Relaxed structures: I41/amd TiO2(112) on P42/nmc ZrO2(100)

2 cells of TiO2(112) on 3 of ZrO2(100), with [11-1] along [001]; the film is strained by +0.8% and −4.7% in the plane and +2.0% along its normal. The learned potential PET-MAD placed the film on the substrate, for up to three pairs of terminations. DFT then relaxed up to 6 Å on each side of the interface, with the rest of the substrate held and the rest of the film rigid, and the same atoms of each slab alone.

The interface (130 O, 32 Ti and 33 Zr atoms), relaxed in r2SCAN+rVV10:
195
Lattice="0 5.2012 0 -10.7875 0 0 0 0 51.84" pbc="T T F"
O -8.991 0.977 6.582
O -5.395 0.977 6.582
O -1.799 0.977 6.582
O -8.99 3.428 6.637
O -5.395 3.428 6.637
O -1.799 3.428 6.637
Zr -7.192 2.107 6.921
Zr -3.596 2.107 6.921
Zr 0 2.107 6.921
Zr -8.989 4.759 8.187
Zr -5.393 4.759 8.187
Zr -1.797 4.759 8.187
O -10.786 0.749 8.441
O -7.19 0.749 8.441
O -3.594 0.749 8.441
O -7.193 3.389 8.474
O -3.597 3.389 8.474
O -0.001 3.389 8.474
O -8.992 4.185 10.25
O -5.396 4.185 10.25
O -1.8 4.185 10.25
O -8.989 1.598 10.405
O -5.393 1.598 10.405
O -1.797 1.598 10.405
Zr -10.785 2.546 10.408
Zr -7.189 2.546 10.408
Zr -3.593 2.546 10.408
Zr -8.99 0 12.092
Zr -5.394 0 12.092
Zr -1.798 0 12.092
O -7.192 1.041 12.092
O -3.596 1.041 12.092
O 0 1.041 12.092
O -7.192 3.642 12.092
O -3.596 3.642 12.092
O 0 3.642 12.092
O -8.99 1.559 13.89
O -5.394 1.559 13.89
O -1.798 1.559 13.89
Zr -7.192 2.601 13.89
Zr -3.596 2.601 13.89
Zr 0 2.601 13.89
O -8.99 4.16 13.89
O -5.394 4.16 13.89
O -1.798 4.16 13.89
Zr -8.99 0 15.688
Zr -5.394 0 15.688
Zr -1.798 0 15.688
O -7.192 1.041 15.688
O -3.596 1.041 15.688
O 0 1.041 15.688
O -7.192 3.642 15.688
O -3.596 3.642 15.688
O 0 3.642 15.688
O -8.99 1.559 17.486
O -5.394 1.559 17.486
O -1.798 1.559 17.486
Zr -7.192 2.601 17.486
Zr -3.596 2.601 17.486
Zr 0 2.601 17.486
O -8.99 4.16 17.486
O -5.394 4.16 17.486
O -1.798 4.16 17.486
Zr -8.99 0 19.284
Zr -5.394 0 19.284
Zr -1.798 0 19.284
O -7.192 1.041 19.284
O -3.596 1.041 19.284
O 0 1.041 19.284
O -7.192 3.642 19.284
O -3.596 3.642 19.284
O 0 3.642 19.284
O -9.008 1.634 20.905
O -1.777 1.622 20.901
Zr 0.001 2.55 21.007
O -5.412 4.12 21.022
O -5.398 1.53 21.149
Zr -7.243 2.618 21.076
Zr -3.554 2.609 21.078
O -8.845 4.195 21.152
O -1.91 4.168 21.16
Zr -5.385 0.1 22.732
O -3.442 1.026 22.733
O -7.339 1.004 22.777
O -10.72 3.525 22.844
O -0.019 0.891 22.913
O -3.863 3.672 23.049
O -6.997 3.645 23.096
Zr -1.788 4.918 23.117
Zr -8.989 4.831 23.174
O -5.367 1.349 24.404
Zr -0.009 2.223 24.532
O -1.737 3.494 24.521
Zr -7.365 2.186 24.567
Zr -3.467 2.281 24.554
O -9.054 3.486 24.725
O -8.986 0.982 24.753
O -1.874 1.028 24.816
O -4.136 3.112 26.299
O -6.675 2.178 26.511
O -6.643 4.647 26.594
O -10.769 2.047 26.686
O -0.893 4.602 26.764
Ti -5.41 3.523 27.472
Ti -6.719 0.828 27.739
Ti -1.104 0.86 27.766
Ti -10.667 3.509 27.859
O -5.242 0.04 28.539
O -10.728 0.099 28.9
O -2.647 0.745 28.89
O -8.12 0.772 28.935
O -6.33 2.557 28.889
O -1.063 2.678 28.866
O -9.073 3.4 28.923
O -3.808 3.296 29.019
Ti -7.773 2.387 30.012
Ti -3.958 4.888 29.959
Ti -2.551 2.351 30.078
Ti -9.305 4.963 30.137
O -3.854 1.413 31.048
O -7.912 4.05 31.042
O -2.539 4.062 31.031
O -9.219 1.443 31.057
O -5.265 4.621 31.367
O -6.581 1.999 31.475
O -1.173 2.005 31.458
O -10.593 4.587 31.459
Ti -10.526 1.085 32.424
Ti -5.132 1.085 32.424
Ti -6.643 3.682 32.428
Ti -1.249 3.682 32.428
O -6.527 0.158 33.436
O -1.133 0.158 33.436
O -10.643 2.757 33.438
O -5.249 2.757 33.438
O -9.223 0.759 33.794
O -3.83 0.759 33.794
O -7.948 3.361 33.793
O -2.555 3.361 33.793
Ti -9.34 2.432 34.808
Ti -3.946 2.432 34.808
Ti -7.829 5.035 34.804
Ti -2.435 5.035 34.804
O -7.946 1.507 35.817
O -2.552 1.507 35.817
O -9.224 4.109 35.816
O -3.83 4.109 35.816
O -10.645 2.11 36.172
O -5.252 2.11 36.172
O -6.527 4.71 36.173
O -1.133 4.71 36.173
Ti -6.643 1.182 37.187
Ti -1.249 1.182 37.187
Ti -10.526 3.785 37.183
Ti -5.132 3.785 37.183
O -10.643 0.257 38.197
O -5.249 0.257 38.197
O -6.527 2.858 38.195
O -1.133 2.858 38.195
O -7.948 0.86 38.551
O -2.555 0.86 38.551
O -9.223 3.46 38.552
O -3.83 3.46 38.552
Ti -7.829 2.535 39.562
Ti -2.435 2.535 39.562
Ti -9.34 5.133 39.566
Ti -3.946 5.133 39.566
O -9.253 1.595 40.561
O -3.859 1.595 40.561
O -7.917 4.196 40.563
O -2.523 4.196 40.563
O -6.539 2.151 40.922
O -1.145 2.151 40.922
O -10.63 4.751 40.922
O -5.237 4.751 40.922
Ti -10.599 1.254 41.927
Ti -5.205 1.254 41.927
Ti -6.572 3.853 41.926
Ti -1.178 3.853 41.926
O -6.482 0.247 43.015
O -1.089 0.247 43.015
O -10.685 2.847 43.018
O -5.291 2.847 43.018
O -9.229 0.845 43.182
O -3.835 0.845 43.182
O -7.936 3.444 43.186
O -2.542 3.444 43.186
Ti -8.037 0.066 44.242
Ti -2.643 0.066 44.242
Ti -9.133 2.666 44.241
Ti -3.74 2.666 44.241
O -8.014 1.547 45.256
O -2.62 1.547 45.256
O -9.158 4.148 45.254
O -3.764 4.148 45.254

The strained slab of I41/amd TiO2(112) alone (64 O and 32 Ti atoms), relaxed in r2SCAN+rVV10:
96
Lattice="0 5.2012 0 -10.7875 0 0 0 0 32" pbc="T T F"
O -10.703 2.046 6.74
O -5.309 2.046 6.74
O -6.444 4.647 6.741
O -1.05 4.647 6.741
Ti -6.427 0.931 7.744
Ti -1.034 0.931 7.744
Ti -10.717 3.532 7.743
Ti -5.324 3.532 7.743
O -10.631 0.165 8.816
O -5.237 0.165 8.816
O -6.512 2.766 8.817
O -1.118 2.766 8.817
O -7.981 0.759 8.968
O -2.588 0.759 8.968
O -9.163 3.36 8.967
O -3.769 3.36 8.967
Ti -7.879 2.341 10.064
Ti -2.485 2.341 10.063
Ti -9.267 4.94 10.067
Ti -3.873 4.94 10.067
O -9.224 1.448 11.071
O -3.83 1.448 11.071
O -7.922 4.048 11.071
O -2.528 4.048 11.071
O -6.546 2.003 11.431
O -1.152 2.003 11.431
O -10.6 4.603 11.431
O -5.207 4.603 11.431
Ti -10.515 1.073 12.429
Ti -5.122 1.073 12.429
Ti -6.632 3.671 12.433
Ti -1.239 3.671 12.433
O -6.516 0.146 13.441
O -1.123 0.146 13.441
O -10.632 2.745 13.442
O -5.239 2.745 13.442
O -9.213 0.747 13.798
O -3.819 0.747 13.798
O -7.938 3.349 13.797
O -2.544 3.349 13.797
Ti -9.329 2.42 14.812
Ti -3.936 2.42 14.812
Ti -7.819 5.024 14.808
Ti -2.425 5.024 14.808
O -7.936 1.495 15.822
O -2.542 1.495 15.822
O -9.213 4.097 15.82
O -3.82 4.097 15.82
O -10.635 2.099 16.177
O -5.241 2.099 16.177
O -6.516 4.698 16.177
O -1.122 4.698 16.177
Ti -6.632 1.17 17.191
Ti -1.239 1.17 17.191
Ti -10.515 3.773 17.187
Ti -5.122 3.773 17.187
O -10.632 0.245 18.201
O -5.239 0.245 18.201
O -6.516 2.847 18.199
O -1.123 2.847 18.199
O -7.938 0.848 18.556
O -2.544 0.848 18.556
O -9.213 3.448 18.557
O -3.819 3.448 18.557
Ti -7.819 2.523 19.567
Ti -2.425 2.523 19.567
Ti -9.329 5.121 19.571
Ti -3.936 5.121 19.571
O -9.242 1.583 20.565
O -3.848 1.583 20.565
O -7.906 4.184 20.567
O -2.513 4.184 20.567
O -6.528 2.139 20.927
O -1.135 2.139 20.927
O -10.62 4.739 20.926
O -5.226 4.739 20.926
Ti -10.588 1.242 21.931
Ti -5.194 1.242 21.931
Ti -6.561 3.841 21.93
Ti -1.167 3.841 21.93
O -6.472 0.235 23.02
O -1.078 0.235 23.02
O -10.674 2.835 23.022
O -5.281 2.835 23.022
O -9.218 0.833 23.187
O -3.825 0.833 23.187
O -7.925 3.433 23.19
O -2.531 3.433 23.19
Ti -8.026 0.055 24.247
Ti -2.632 0.055 24.247
Ti -9.123 2.654 24.246
Ti -3.729 2.654 24.246
O -8.003 1.535 25.26
O -2.609 1.535 25.26
O -9.147 4.136 25.258
O -3.754 4.136 25.258
